Relaxed structures from a DFT study of the etch step *MoF + *F → MoF2(g) (the Mo is an adatom, and takes F from the terrace) on Mo(110) with 0.9 F per nm² on its terrace

They can include metastable forms and reference structures, such as a clean host or a free molecule. Learned potentials proposed many of the starting structures, and made any amorphous part.

A slab (2 F and 65 Mo atoms), relaxed in r2SCAN+rVV10 with the first 32 atoms held:
67
Lattice="10.8912 0 0 -3.6304 10.2683 0 0 0 22.5" pbc="T T F"
Mo 0.908 1.284 6
Mo 3.63 1.284 6
Mo 6.353 1.284 6
Mo 9.076 1.284 6
Mo 0 3.851 6
Mo 2.723 3.851 6
Mo 5.446 3.851 6
Mo 8.168 3.851 6
Mo -0.908 6.418 6
Mo 1.815 6.418 6
Mo 4.538 6.418 6
Mo 7.261 6.418 6
Mo -1.815 8.985 6
Mo 0.908 8.985 6
Mo 3.63 8.985 6
Mo 6.353 8.985 6
Mo 0 0 8.223
Mo 2.723 0 8.223
Mo 5.446 0 8.223
Mo 8.168 0 8.223
Mo -0.908 2.567 8.223
Mo 1.815 2.567 8.223
Mo 4.538 2.567 8.223
Mo 7.261 2.567 8.223
Mo -1.815 5.134 8.223
Mo 0.908 5.134 8.223
Mo 3.63 5.134 8.223
Mo 6.353 5.134 8.223
Mo -2.723 7.701 8.223
Mo 0 7.701 8.223
Mo 2.723 7.701 8.223
Mo 5.446 7.701 8.223
Mo 0.889 1.26 10.426
Mo -0.01 3.842 10.447
Mo 8.179 3.849 10.445
Mo 2.717 3.854 10.428
Mo 1.82 6.43 10.447
Mo 4.554 6.443 10.426
Mo 0.913 8.975 10.445
Mo 3.638 1.273 10.463
Mo 6.344 1.29 10.477
Mo 9.068 1.288 10.46
Mo 5.458 3.847 10.463
Mo -0.898 6.411 10.463
Mo 7.271 6.412 10.458
Mo -1.806 8.977 10.458
Mo 3.624 8.991 10.46
Mo 6.355 8.984 10.454
Mo 0.009 0 12.566
Mo 1.792 2.525 12.583
Mo 7.284 2.548 12.632
Mo 9.926 2.586 12.603
Mo -1.81 5.132 12.594
Mo 6.388 5.13 12.584
Mo 3.662 5.17 12.583
Mo -2.707 7.69 12.589
Mo 0.004 7.697 12.594
Mo 2.686 7.749 12.603
Mo 5.449 7.693 12.566
Mo -0.892 10.237 12.583
Mo 4.606 10.22 12.582
Mo 1.841 10.252 12.632
Mo 4.418 2.652 12.732
Mo 0.949 5.105 12.693
F 5.773 1.693 14.09
Mo 2.625 3.921 14.449
F 2.525 3.981 16.328

A slab (2 F and 65 Mo atoms), relaxed in r2SCAN+rVV10 with the first 32 atoms held:
67
Lattice="10.8912 0 0 -3.6304 10.2683 0 0 0 22.5" pbc="T T F"
Mo 0.908 1.284 6
Mo 3.63 1.284 6
Mo 6.353 1.284 6
Mo 9.076 1.284 6
Mo 0 3.851 6
Mo 2.723 3.851 6
Mo 5.446 3.851 6
Mo 8.168 3.851 6
Mo -0.908 6.418 6
Mo 1.815 6.418 6
Mo 4.538 6.418 6
Mo 7.261 6.418 6
Mo -1.815 8.985 6
Mo 0.908 8.985 6
Mo 3.63 8.985 6
Mo 6.353 8.985 6
Mo 0 0 8.223
Mo 2.723 0 8.223
Mo 5.446 0 8.223
Mo 8.168 0 8.223
Mo -0.908 2.567 8.223
Mo 1.815 2.567 8.223
Mo 4.538 2.567 8.223
Mo 7.261 2.567 8.223
Mo -1.815 5.134 8.223
Mo 0.908 5.134 8.223
Mo 3.63 5.134 8.223
Mo 6.353 5.134 8.223
Mo -2.723 7.701 8.223
Mo 0 7.701 8.223
Mo 2.723 7.701 8.223
Mo 5.446 7.701 8.223
Mo 3.636 1.275 10.449
Mo 2.699 3.837 10.432
Mo 5.456 3.85 10.449
Mo 8.165 3.845 10.447
Mo 1.815 6.387 10.436
Mo 4.545 6.444 10.446
Mo 0.911 8.985 10.447
Mo 3.65 9.019 10.414
Mo 6.36 8.987 10.439
Mo 0.906 1.274 10.458
Mo 6.349 1.289 10.451
Mo 9.083 1.293 10.462
Mo -0.02 3.845 10.456
Mo -0.894 6.406 10.493
Mo 7.268 6.419 10.476
Mo -1.813 8.97 10.464
Mo 5.419 0.033 12.608
Mo 4.576 2.508 12.614
Mo -0.919 2.601 12.574
Mo 1.819 2.557 12.564
Mo 7.256 2.575 12.589
Mo 3.704 5.064 12.625
Mo 6.359 5.111 12.61
Mo 9.086 5.1 12.631
Mo 0.031 7.749 12.644
Mo 2.715 7.749 12.578
Mo 5.437 7.661 12.631
Mo 8.1 7.742 12.618
Mo -0.893 10.25 12.585
Mo 7.27 10.234 12.578
Mo 4.537 10.253 12.556
Mo 0.993 5.089 12.733
F -1.529 6.813 14.058
Mo 2.598 6.219 14.422
F 0.76 5.416 14.868

A slab (2 F and 65 Mo atoms), relaxed in r2SCAN+rVV10 with the first 32 atoms held:
67
Lattice="10.8912 0 0 -3.6304 10.2683 0 0 0 22.5" pbc="T T F"
Mo 0.908 1.284 6
Mo 3.63 1.284 6
Mo 6.353 1.284 6
Mo 9.076 1.284 6
Mo 0 3.851 6
Mo 2.723 3.851 6
Mo 5.446 3.851 6
Mo 8.168 3.851 6
Mo -0.908 6.418 6
Mo 1.815 6.418 6
Mo 4.538 6.418 6
Mo 7.261 6.418 6
Mo -1.815 8.985 6
Mo 0.908 8.985 6
Mo 3.63 8.985 6
Mo 6.353 8.985 6
Mo 0 0 8.223
Mo 2.723 0 8.223
Mo 5.446 0 8.223
Mo 8.168 0 8.223
Mo -0.908 2.567 8.223
Mo 1.815 2.567 8.223
Mo 4.538 2.567 8.223
Mo 7.261 2.567 8.223
Mo -1.815 5.134 8.223
Mo 0.908 5.134 8.223
Mo 3.63 5.134 8.223
Mo 6.353 5.134 8.223
Mo -2.723 7.701 8.223
Mo 0 7.701 8.223
Mo 2.723 7.701 8.223
Mo 5.446 7.701 8.223
Mo -0.023 3.825 10.429
Mo 2.724 3.836 10.445
Mo 1.82 6.418 10.433
Mo 4.549 6.431 10.443
Mo 3.649 9.014 10.43
Mo 6.357 8.988 10.439
Mo 0.912 1.274 10.457
Mo 3.632 1.278 10.453
Mo 6.345 1.292 10.459
Mo 9.076 1.284 10.46
Mo 8.164 3.845 10.452
Mo 5.441 3.857 10.461
Mo -0.914 6.409 10.474
Mo 7.27 6.417 10.466
Mo -1.804 8.97 10.475
Mo 0.916 8.99 10.452
Mo 5.413 0.019 12.602
Mo 1.852 2.537 12.601
Mo -0.915 2.606 12.561
Mo 4.552 2.562 12.599
Mo 7.258 2.578 12.588
Mo -1.794 5.118 12.644
Mo 0.932 5.063 12.577
Mo 6.334 5.124 12.582
Mo 2.737 7.737 12.584
Mo 5.494 7.671 12.602
Mo 8.099 7.756 12.618
Mo -3.61 10.25 12.584
Mo -0.898 10.265 12.588
Mo 4.546 10.263 12.552
Mo 3.614 5.154 12.695
Mo 0.096 7.649 12.742
F -1.598 6.848 14.094
Mo 1.944 6.348 14.444
F 2.036 6.313 16.325

A molecule (2 F and 1 Mo atoms, net moment 4 μB), relaxed in r2SCAN+rVV10:
3
pbc="F F F"
Mo 0.242 -0.457 0.041
F 1.344 1.035 0.304
F -1.586 -0.578 -0.344

A slab (2 F and 65 Mo atoms), relaxed in r2SCAN+rVV10 with the first 32 atoms held:
67
Lattice="10.8912 0 0 -3.6304 10.2683 0 0 0 22.5" pbc="T T F"
Mo 0.908 1.284 6
Mo 3.63 1.284 6
Mo 6.353 1.284 6
Mo 9.076 1.284 6
Mo 0 3.851 6
Mo 2.723 3.851 6
Mo 5.446 3.851 6
Mo 8.168 3.851 6
Mo -0.908 6.418 6
Mo 1.815 6.418 6
Mo 4.538 6.418 6
Mo 7.261 6.418 6
Mo -1.815 8.985 6
Mo 0.908 8.985 6
Mo 3.63 8.985 6
Mo 6.353 8.985 6
Mo 0 0 8.223
Mo 2.723 0 8.223
Mo 5.446 0 8.223
Mo 8.168 0 8.223
Mo -0.908 2.567 8.223
Mo 1.815 2.567 8.223
Mo 4.538 2.567 8.223
Mo 7.261 2.567 8.223
Mo -1.815 5.134 8.223
Mo 0.908 5.134 8.223
Mo 3.63 5.134 8.223
Mo 6.353 5.134 8.223
Mo -2.723 7.701 8.223
Mo 0 7.701 8.223
Mo 2.723 7.701 8.223
Mo 5.446 7.701 8.223
Mo 2.702 3.822 10.414
Mo 4.538 6.417 10.441
Mo 6.373 9.013 10.413
Mo 0.908 1.283 10.462
Mo 3.637 1.283 10.458
Mo 6.354 1.283 10.456
Mo 9.07 1.284 10.458
Mo -0.002 3.856 10.456
Mo 5.441 3.854 10.467
Mo 8.16 3.857 10.455
Mo -0.907 6.418 10.455
Mo 1.821 6.415 10.467
Mo 7.255 6.42 10.467
Mo -1.813 8.979 10.457
Mo 0.917 8.978 10.456
Mo 3.635 8.98 10.467
Mo 2.724 0 12.585
Mo 5.446 0.001 12.588
Mo 8.167 0.015 12.593
Mo 1.818 2.574 12.569
Mo 4.539 2.553 12.594
Mo 7.26 2.567 12.587
Mo 9.981 2.568 12.587
Mo -1.815 5.135 12.588
Mo 0.892 5.13 12.592
Mo 3.618 5.118 12.596
Mo -2.709 7.704 12.593
Mo 0.002 7.7 12.587
Mo 5.458 7.718 12.596
Mo 7.258 10.261 12.57
Mo 6.417 5.088 12.723
Mo 2.658 7.748 12.724
Mo 4.539 6.417 14.47
F 6.131 5.293 14.888
F 2.949 7.542 14.888

A slab (2 F and 65 Mo atoms), relaxed in r2SCAN+rVV10 with the first 32 atoms held:
67
Lattice="10.8912 0 0 -3.6304 10.2683 0 0 0 22.5" pbc="T T F"
Mo 0.908 1.284 6
Mo 3.63 1.284 6
Mo 6.353 1.284 6
Mo 9.076 1.284 6
Mo 0 3.851 6
Mo 2.723 3.851 6
Mo 5.446 3.851 6
Mo 8.168 3.851 6
Mo -0.908 6.418 6
Mo 1.815 6.418 6
Mo 4.538 6.418 6
Mo 7.261 6.418 6
Mo -1.815 8.985 6
Mo 0.908 8.985 6
Mo 3.63 8.985 6
Mo 6.353 8.985 6
Mo 0 0 8.223
Mo 2.723 0 8.223
Mo 5.446 0 8.223
Mo 8.168 0 8.223
Mo -0.908 2.567 8.223
Mo 1.815 2.567 8.223
Mo 4.538 2.567 8.223
Mo 7.261 2.567 8.223
Mo -1.815 5.134 8.223
Mo 0.908 5.134 8.223
Mo 3.63 5.134 8.223
Mo 6.353 5.134 8.223
Mo -2.723 7.701 8.223
Mo 0 7.701 8.223
Mo 2.723 7.701 8.223
Mo 5.446 7.701 8.223
Mo 3.634 1.28 10.446
Mo 6.349 1.289 10.448
Mo 2.702 3.831 10.427
Mo 5.451 3.852 10.448
Mo 4.544 6.448 10.45
Mo 3.643 9.012 10.415
Mo 0.901 1.272 10.462
Mo 9.083 1.294 10.463
Mo -0.009 3.853 10.457
Mo 8.171 3.855 10.456
Mo -0.898 6.411 10.469
Mo 1.817 6.386 10.452
Mo 7.263 6.419 10.46
Mo -1.82 8.981 10.455
Mo 0.901 8.986 10.45
Mo 6.357 8.977 10.471
Mo 5.42 0.039 12.605
Mo 8.156 0.005 12.56
Mo 4.567 2.53 12.606
Mo -0.903 2.575 12.585
Mo 1.821 2.568 12.554
Mo 7.263 2.575 12.591
Mo -1.813 5.14 12.594
Mo 3.681 5.061 12.597
Mo 6.382 5.108 12.599
Mo -0.014 7.741 12.586
Mo 5.43 7.67 12.648
Mo 8.164 7.697 12.597
Mo 2.702 7.772 12.592
Mo -0.911 10.262 12.591
Mo 7.254 10.255 12.589
Mo 0.921 5.165 12.715
Mo 3.01 6.354 14.54
F 1.236 5.485 14.87
F 4.54 7.015 15.449

A slab (2 F and 65 Mo atoms), relaxed in r2SCAN+rVV10 with the first 32 atoms held:
67
Lattice="10.8912 0 0 -3.6304 10.2683 0 0 0 22.5" pbc="T T F"
Mo 0.908 1.284 6
Mo 3.63 1.284 6
Mo 6.353 1.284 6
Mo 9.076 1.284 6
Mo 0 3.851 6
Mo 2.723 3.851 6
Mo 5.446 3.851 6
Mo 8.168 3.851 6
Mo -0.908 6.418 6
Mo 1.815 6.418 6
Mo 4.538 6.418 6
Mo 7.261 6.418 6
Mo -1.815 8.985 6
Mo 0.908 8.985 6
Mo 3.63 8.985 6
Mo 6.353 8.985 6
Mo 0 0 8.223
Mo 2.723 0 8.223
Mo 5.446 0 8.223
Mo 8.168 0 8.223
Mo -0.908 2.567 8.223
Mo 1.815 2.567 8.223
Mo 4.538 2.567 8.223
Mo 7.261 2.567 8.223
Mo -1.815 5.134 8.223
Mo 0.908 5.134 8.223
Mo 3.63 5.134 8.223
Mo 6.353 5.134 8.223
Mo -2.723 7.701 8.223
Mo 0 7.701 8.223
Mo 2.723 7.701 8.223
Mo 5.446 7.701 8.223
Mo 2.7 3.83 10.415
Mo 5.42 3.835 10.449
Mo 8.169 3.847 10.45
Mo -0.006 3.853 10.449
Mo -0.902 6.415 10.446
Mo 7.272 6.441 10.428
Mo 0.901 1.273 10.463
Mo 3.639 1.281 10.47
Mo 6.355 1.281 10.459
Mo 9.072 1.28 10.456
Mo 1.815 6.422 10.453
Mo 4.569 6.426 10.45
Mo -1.808 8.992 10.462
Mo 0.91 8.99 10.455
Mo 3.639 8.979 10.467
Mo 6.349 8.993 10.456
Mo 2.733 0.011 12.588
Mo 5.45 0.001 12.597
Mo 8.162 0 12.59
Mo 7.29 2.548 12.602
Mo 1.81 2.579 12.564
Mo 4.559 2.586 12.632
Mo 9.979 2.563 12.591
Mo -1.771 5.12 12.607
Mo 0.865 5.144 12.605
Mo 3.566 5.127 12.6
Mo 6.433 5.11 12.61
Mo -2.719 7.696 12.551
Mo 0.008 7.707 12.59
Mo 2.684 7.697 12.588
Mo 7.259 10.266 12.584
Mo 5.428 7.689 12.7
Mo 4.996 5.377 14.561
F 5.24 7.335 14.861
F 4.893 3.796 15.584
